Relaxed structures: In0.4375Al0.5625As0.75P0.25/In0.0625Ga0.9375As0.875P0.125 on In0.4375Al0.5625As0.75P0.25(110)

Each layer is strained to the substrate's lattice, and an alloy is one quasirandom cell.

Bulk In0.4375Al0.5625As0.75P0.25, strained in its (110) plane (9 Al, 12 As, 7 In and 4 P atoms), relaxed in r2SCAN+rVV10:
32
Lattice="8.201 0 0 0 11.598 0 0 0 8.1798" pbc="T T T"
As 1.948 4.339 0.925
P 6.249 10.14 0.917
Al 8.12 0.017 0.989
In 4.187 0.062 1.025
As 6.253 4.22 1.032
Al 8.155 5.742 0.995
In 4.144 5.761 0.986
As 1.966 10.254 1.028
As 8.057 1.357 3.082
P 4.221 1.555 3.077
In 2.03 2.867 3.092
Al 6.151 2.914 3.13
As 8.174 7.033 3.072
In 2.001 8.657 3.088
In 6.208 8.744 3.079
As 4.13 7.172 3.174
Al 8.127 0.012 5.141
In 4.184 0.051 5.113
P 6.159 4.314 5.109
Al 4.187 5.728 5.147
Al 8.122 5.711 5.138
As 1.958 10.277 5.107
As 2.047 4.431 5.213
P 6.261 10.157 5.219
As 4.237 7.288 7.047
As 8.172 1.466 7.136
Al 1.995 2.911 7.134
Al 6.19 2.955 7.099
In 2.011 8.664 7.138
Al 6.2 8.756 7.144
As 4.11 1.667 7.151
As 8.065 7.15 7.15

Bulk In0.0625Ga0.9375As0.875P0.125, strained in its (110) plane (14 As, 15 Ga, 1 In and 2 P atoms), relaxed in r2SCAN+rVV10:
32
Lattice="8.201 0 0 0 11.598 0 0 0 7.894" pbc="T T T"
Ga 0.015 0.003 0.93
P 6.161 4.429 0.892
As 2.043 4.351 0.978
Ga 4.136 5.761 0.958
Ga 8.168 5.773 0.967
As 2.042 10.15 0.965
As 6.157 10.173 0.98
Ga 4.084 11.562 0.966
In 6.151 2.907 2.921
As 4.108 7.248 2.949
As 0.085 1.392 2.958
As 4.014 1.39 2.956
Ga 2.048 2.884 2.958
As 8.195 7.251 2.95
Ga 2.044 8.685 2.953
Ga 6.158 8.695 2.96
As 2.043 4.349 4.943
Ga 0.013 5.809 4.947
As 6.157 10.174 4.941
Ga 0.009 0.01 4.997
As 6.159 4.433 5.024
Ga 4.089 5.801 4.955
As 2.043 10.148 4.956
Ga 4.091 11.572 4.957
As 4.11 1.479 6.916
P 8.193 1.471 6.917
Ga 2.002 2.848 6.911
Ga 6.199 2.903 6.948
As 0.005 7.274 6.913
As 4.096 7.275 6.914
Ga 2.05 8.673 6.915
Ga 6.152 8.692 6.907

A superlattice of the two layers (18 Al, 52 As, 30 Ga, 16 In and 12 P atoms), relaxed in r2SCAN:
128
Lattice="8.201 0 0 0 11.598 0 0 0 32.1477" pbc="T T T"
As 1.949 4.287 0.931
In 4.167 0.025 1.024
Al 8.136 0.018 0.965
In 4.128 5.732 1.001
Al 8.178 5.727 1.007
P 6.255 10.15 0.967
As 1.956 10.196 0.966
As 6.255 4.206 1.074
As 8.064 1.33 3.082
P 4.222 1.528 3.077
In 2.031 2.839 3.114
As 8.175 6.995 3.097
In 1.998 8.628 3.062
In 6.216 8.718 3.1
Al 6.152 2.889 3.158
As 4.132 7.145 3.193
In 4.184 0.023 5.118
P 6.158 4.286 5.134
As 1.958 10.246 5.09
Al 8.13 11.586 5.144
As 2.051 4.405 5.232
Al 4.188 5.705 5.168
Al 8.123 5.678 5.161
P 6.265 10.134 5.235
As 8.175 1.441 7.143
Al 6.189 2.927 7.117
As 4.24 7.263 7.068
In 2.012 8.637 7.131
As 4.112 1.634 7.164
Al 1.999 2.884 7.151
As 8.066 7.125 7.161
Al 6.203 8.733 7.156
As 1.95 4.31 9.121
P 6.25 10.116 9.104
In 4.184 0.031 9.222
As 6.254 4.199 9.221
In 4.142 5.74 9.191
Al 8.16 5.716 9.181
As 1.963 10.224 9.206
Al 8.121 11.587 9.173
As 8.056 1.323 11.268
P 4.221 1.524 11.277
In 2.027 2.829 11.283
Al 6.148 2.878 11.304
As 8.179 7.009 11.255
In 1.998 8.651 11.286
In 6.212 8.723 11.264
As 4.127 7.16 11.38
In 4.188 0.054 13.34
P 6.149 4.27 13.273
Al 4.185 5.684 13.33
Al 8.121 5.661 13.302
As 1.961 10.277 13.313
Al 8.12 0.011 13.35
As 2.054 4.384 13.406
P 6.254 10.141 13.399
As 8.173 1.512 15.331
Al 6.162 2.998 15.318
As 4.23 7.176 15.281
As 8.081 7.151 15.263
In 2.045 8.614 15.305
Al 6.17 8.702 15.29
Al 2.034 2.912 15.368
As 4.123 1.593 15.456
P 6.157 4.452 17.21
Ga 0.003 0.003 17.311
Ga 4.099 0.002 17.338
As 2.044 4.402 17.327
Ga 4.154 5.79 17.309
Ga 8.149 5.791 17.308
As 6.151 10.17 17.289
As 2.052 10.203 17.373
In 6.15 2.928 19.243
As 0.082 1.418 19.315
As 4.016 1.419 19.323
Ga 2.047 2.911 19.296
As 4.106 7.276 19.294
As 8.194 7.284 19.28
Ga 2.047 8.714 19.326
Ga 6.153 8.718 19.293
As 2.039 4.372 21.285
Ga 0.011 5.837 21.283
Ga 4.088 5.819 21.296
As 2.042 10.173 21.325
As 6.158 10.196 21.281
Ga 4.092 11.596 21.313
Ga 0.008 0.036 21.352
As 6.161 4.455 21.356
As 4.11 1.507 23.262
P 8.192 1.496 23.271
Ga 2 2.874 23.257
Ga 6.2 2.93 23.293
As 0.004 7.296 23.26
As 4.096 7.297 23.256
Ga 2.049 8.697 23.276
Ga 6.152 8.714 23.251
P 6.16 4.449 25.141
Ga 0.014 0.033 25.181
As 2.042 4.378 25.216
Ga 4.139 5.784 25.195
Ga 8.164 5.796 25.212
As 2.043 10.177 25.217
As 6.157 10.196 25.226
Ga 4.087 11.592 25.203
As 0.082 1.43 27.206
As 4.013 1.419 27.188
Ga 2.048 2.918 27.201
In 6.146 2.948 27.194
As 4.108 7.263 27.186
As 8.192 7.274 27.201
Ga 2.044 8.698 27.193
Ga 6.155 8.712 27.208
Ga 0.012 0.015 29.218
As 2.033 4.394 29.185
Ga 4.089 5.849 29.216
Ga 0.009 5.855 29.216
As 2.035 10.159 29.184
As 6.162 10.197 29.187
Ga 4.084 11.579 29.17
As 6.162 4.476 29.315
As 4.099 1.548 31.055
Ga 1.967 2.846 31.108
As 4.105 7.392 31.13
P 8.189 1.433 31.152
Ga 6.22 2.853 31.168
As 8.197 7.282 31.223
Ga 2.021 8.724 31.168
Ga 6.184 8.755 31.185
